Relaxed structures from a DFT study of TiCl4 adsorbed on bare tetragonal SrTiO3(001), SrO-ended

They can include metastable forms and reference structures, such as a clean host or a free molecule. Learned potentials proposed many of the starting structures, and made any amorphous part.

A slab (Cl4O56Sr24Ti17), relaxed in r2SCAN+rVV10 with the first 40 atoms held:
101
Lattice="11.0046 0 0 0 11.0046 0 0 0 29" pbc="T T F"
O 5.495 0.001 5
O 10.998 0.001 5
O 2.754 2.752 5
O 8.257 2.752 5
O 5.495 5.503 5
O 10.998 5.503 5
O 2.754 8.255 5
O 8.257 8.255 5
Sr 2.751 0.003 5.193
Sr 8.253 0.003 5.193
Sr 5.499 2.754 5.193
Sr 11.001 2.754 5.193
Sr 2.751 5.505 5.193
Sr 8.253 5.505 5.193
Sr 5.499 8.256 5.193
Sr 11.001 8.256 5.193
Ti 5.501 0.002 6.918
Ti 11.003 0.002 6.918
Ti 2.749 2.753 6.918
Ti 8.252 2.753 6.918
Ti 5.501 5.505 6.918
Ti 11.003 5.505 6.918
Ti 2.749 8.256 6.918
Ti 8.252 8.256 6.918
O 4.061 1.313 6.957
O 9.564 1.313 6.957
O 1.31 1.441 6.95
O 6.812 1.441 6.95
O 4.188 4.064 6.958
O 9.69 4.064 6.958
O 1.437 4.192 6.951
O 6.939 4.192 6.951
O 4.061 6.816 6.957
O 9.564 6.816 6.957
O 1.31 6.943 6.95
O 6.812 6.943 6.95
O 4.188 9.567 6.958
O 9.69 9.567 6.958
O 1.437 9.694 6.951
O 6.939 9.694 6.951
Sr 2.828 0.004 8.929
O 5.504 0.002 8.903
Sr 8.173 -0.001 8.93
O 2.698 2.701 8.92
O 8.297 2.706 8.919
Sr 5.496 2.759 8.932
Sr 10.999 2.832 8.93
O 0.003 5.504 8.903
Sr 2.754 5.507 8.932
O 5.505 5.504 8.886
Sr 8.244 5.501 8.932
Sr 0 8.177 8.93
Sr 5.503 8.249 8.932
O 2.695 8.301 8.92
O 8.293 8.304 8.919
O 0.004 0.002 8.974
Ti -0.001 0.001 10.771
O 6.823 4.077 10.827
O 4.074 4.181 10.822
O 6.927 6.826 10.828
O 4.177 6.93 10.823
Ti 5.5 0.001 10.925
O 6.926 1.325 10.871
O 4.168 1.422 10.87
O 1.322 4.079 10.872
O 9.582 4.171 10.868
Ti 5.499 5.503 10.888
Ti 11.002 5.504 10.925
O 1.419 6.836 10.875
O 9.679 6.928 10.865
O 6.833 9.585 10.873
O 4.076 9.682 10.866
Ti 2.749 2.757 10.952
Ti 8.245 2.753 10.951
Ti 8.249 8.249 10.951
Ti 2.753 8.254 10.952
O 1.385 1.3 11.068
O 9.704 1.388 11.059
O 1.297 9.619 11.066
O 9.616 9.707 11.059
Sr 8.138 0.003 12.74
Sr 5.497 2.783 12.679
Sr 11 2.866 12.741
Sr 2.779 5.505 12.68
Sr 8.22 5.501 12.679
Sr 10.996 8.14 12.741
Sr 5.502 8.224 12.679
Sr 2.864 11.003 12.742
O 5.499 0.001 12.813
O 2.837 2.845 12.812
O 8.164 2.836 12.812
O 5.498 5.503 12.793
O 10.998 5.503 12.813
O 2.845 8.172 12.812
O 8.173 8.163 12.812
O 10.997 0.001 13.441
Ti 10.998 0.001 15.139
Cl 2.296 0.013 15.629
Cl 10.987 2.302 15.63
Cl 0.007 8.703 15.629
Cl 8.697 10.992 15.63
